Relaxed crystal structures

NH4WO3 (P-4m2), relaxed in r2SCAN:
{"group": "P-4m2", "cell": {"a": 3.989, "c": 3.903}, "sites": [["W", "1a", 0, 0, 0], ["N", "1c", 0.5, 0.5, 0.5], ["O", "1d", 0, 0, 0.5], ["O", "2g", 0, 0.5, 0.9972], ["H", "4k", 0.2932, 0.5, 0.653]]}

(NH4)4NbW3O12 (I-4m2), relaxed in r2SCAN:
{"group": "I-4m2", "cell": {"a": 8.008, "c": 7.854}, "sites": [["Nb", "2a", 0, 0, 0], ["W", "2b", 0, 0, 0.5], ["W", "4f", 0, 0.5, -0.0001], ["N", "8h", 0.2501, 0.7501, 0.25], ["O", "4e", 0, 0, 0.2552], ["O", "2c", 0, 0.5, 0.25], ["O", "2d", 0, 0.5, 0.75], ["O", "8i", 0.2549, 0, 0.002], ["O", "8i", 0.2502, 0, 0.5016], ["H", "16j", 0.1467, 0.2496, 0.3254], ["H", "16j", 0.3529, 0.2495, 0.3266]]}

(NH4)4NbW4O15 (P-4), relaxed in r2SCAN:
{"group": "P-4", "cell": {"a": 8.859, "c": 3.901}, "sites": [["Nb", "1a", 0, 0, 0], ["W", "4h", 0.404, 0.7927, 0.0003], ["N", "4h", 0.3011, 0.1023, 0.5013], ["O", "1b", 0, 0, 0.5], ["O", "4h", 0.4039, 0.7945, 0.5004], ["O", "4h", 0.2063, 0.8963, 0.0047], ["O", "2g", 0, 0.5, 0.0035], ["O", "4h", 0.4003, 0.3042, -0.0005], ["H", "4h", 0.3777, 0.0539, 0.663], ["H", "4h", 0.2116, 0.1384, 0.6433], ["H", "4h", 0.3489, 0.1925, 0.3841], ["H", "4h", 0.267, 0.0263, 0.3205]]}

Ca2Nd2O3N (R-3m), relaxed in r2SCAN:
{"group": "R-3m", "cell": {"a": 3.502, "c": 34.402}, "sites": [["N", "3a", 0, 0, 0], ["Nd", "6c", 0, 0, 0.3754], ["O", "6c", 0, 0, 0.7547], ["Ca", "6c", 0, 0, 0.1272], ["O", "3b", 0, 0, 0.5]]}

Nd3ON2 (Immm), relaxed in r2SCAN:
{"group": "Immm", "cell": {"a": 3.614, "b": 10.84, "c": 5.109}, "sites": [["O", "2a", 0, 0, 0], ["N", "4g", 0, 0.3319, 0], ["Nd", "2c", 0.5, 0.5, 0], ["Nd", "4h", 0, 0.3291, 0.5]]}

Na2W2O5N (P4/mmm), relaxed in r2SCAN:
{"group": "P4/mmm", "cell": {"a": 3.872, "c": 7.775}, "sites": [["N", "1a", 0, 0, 0], ["O", "1b", 0, 0, 0.5], ["Na", "1c", 0.5, 0.5, 0], ["Na", "1d", 0.5, 0.5, 0.5], ["W", "2g", 0, 0, 0.2443], ["O", "4i", 0, 0.5, 0.2539]]}

Nd3ON2 (P-3m1), relaxed in r2SCAN:
{"group": "P-3m1", "cell": {"a": 3.613, "c": 8.868}, "sites": [["O", "1a", 0, 0, 0], ["Nd", "2d", "1/3", "2/3", 0.1737], ["N", "2d", "1/3", "2/3", 0.6758], ["Nd", "1b", 0, 0, 0.5]]}

Nd3ON2 (P-3m1), relaxed in r2SCAN:
{"group": "P-3m1", "cell": {"a": 3.707, "c": 18.973}, "sites": [["Nd", "2d", "1/3", "2/3", 0.0869], ["Nd", "2c", 0, 0, 0.2495], ["Nd", "2d", "1/3", "2/3", 0.5948], ["O", "2d", "1/3", "2/3", 0.9561], ["N", "2d", "1/3", "2/3", 0.8109], ["N", "2d", "1/3", "2/3", 0.345]]}
